Relaxed crystal structures

Sc2NS (R-3m), relaxed in PBEsol:
{"group": "R-3m", "cell": {"a": 3.338, "c": 17.294}, "sites": [["S", "3a", 0, 0, 0], ["N", "3b", 0, 0, 0.5], ["Sc", "6c", 0, 0, 0.2348]]}

AlTi4N3 (P-6m2), relaxed in r2SCAN:
{"group": "P-6m2", "cell": {"a": 2.976, "c": 11.855}, "sites": [["N", "1a", 0, 0, 0], ["Ti", "2h", "1/3", "2/3", 0.1121], ["N", "2i", "2/3", "1/3", 0.2131], ["Ti", "2g", 0, 0, 0.3102], ["Al", "1d", "1/3", "2/3", 0.5]]}

Ti4AlPN2 (P-6m2), relaxed in PBEsol:
{"group": "P-6m2", "cell": {"a": 3.039, "c": 12.39}, "sites": [["P", "1e", "2/3", "1/3", 0], ["Ti", "2h", "1/3", "2/3", 0.1389], ["N", "2g", 0, 0, 0.2332], ["Ti", "2i", "2/3", "1/3", 0.3211], ["Al", "1d", "1/3", "2/3", 0.5]]}

Zr2SiN (P63/mmc), relaxed in PBEsol:
{"group": "P6_3/mmc", "cell": {"a": 3.223, "c": 13.43}, "sites": [["Zr", "4f", "1/3", "2/3", 0.0948], ["Si", "2d", "1/3", "2/3", 0.75], ["N", "2a", 0, 0, 0]]}

Ti4GeSiN2 (P-6m2), relaxed in r2SCAN:
{"group": "P-6m2", "cell": {"a": 3.004, "c": 12.852}, "sites": [["Si", "1e", "2/3", "1/3", 0], ["Ti", "2h", "1/3", "2/3", 0.1561], ["N", "2g", 0, 0, 0.2481], ["Ti", "2i", "2/3", "1/3", 0.3388], ["Ge", "1d", "1/3", "2/3", 0.5]]}
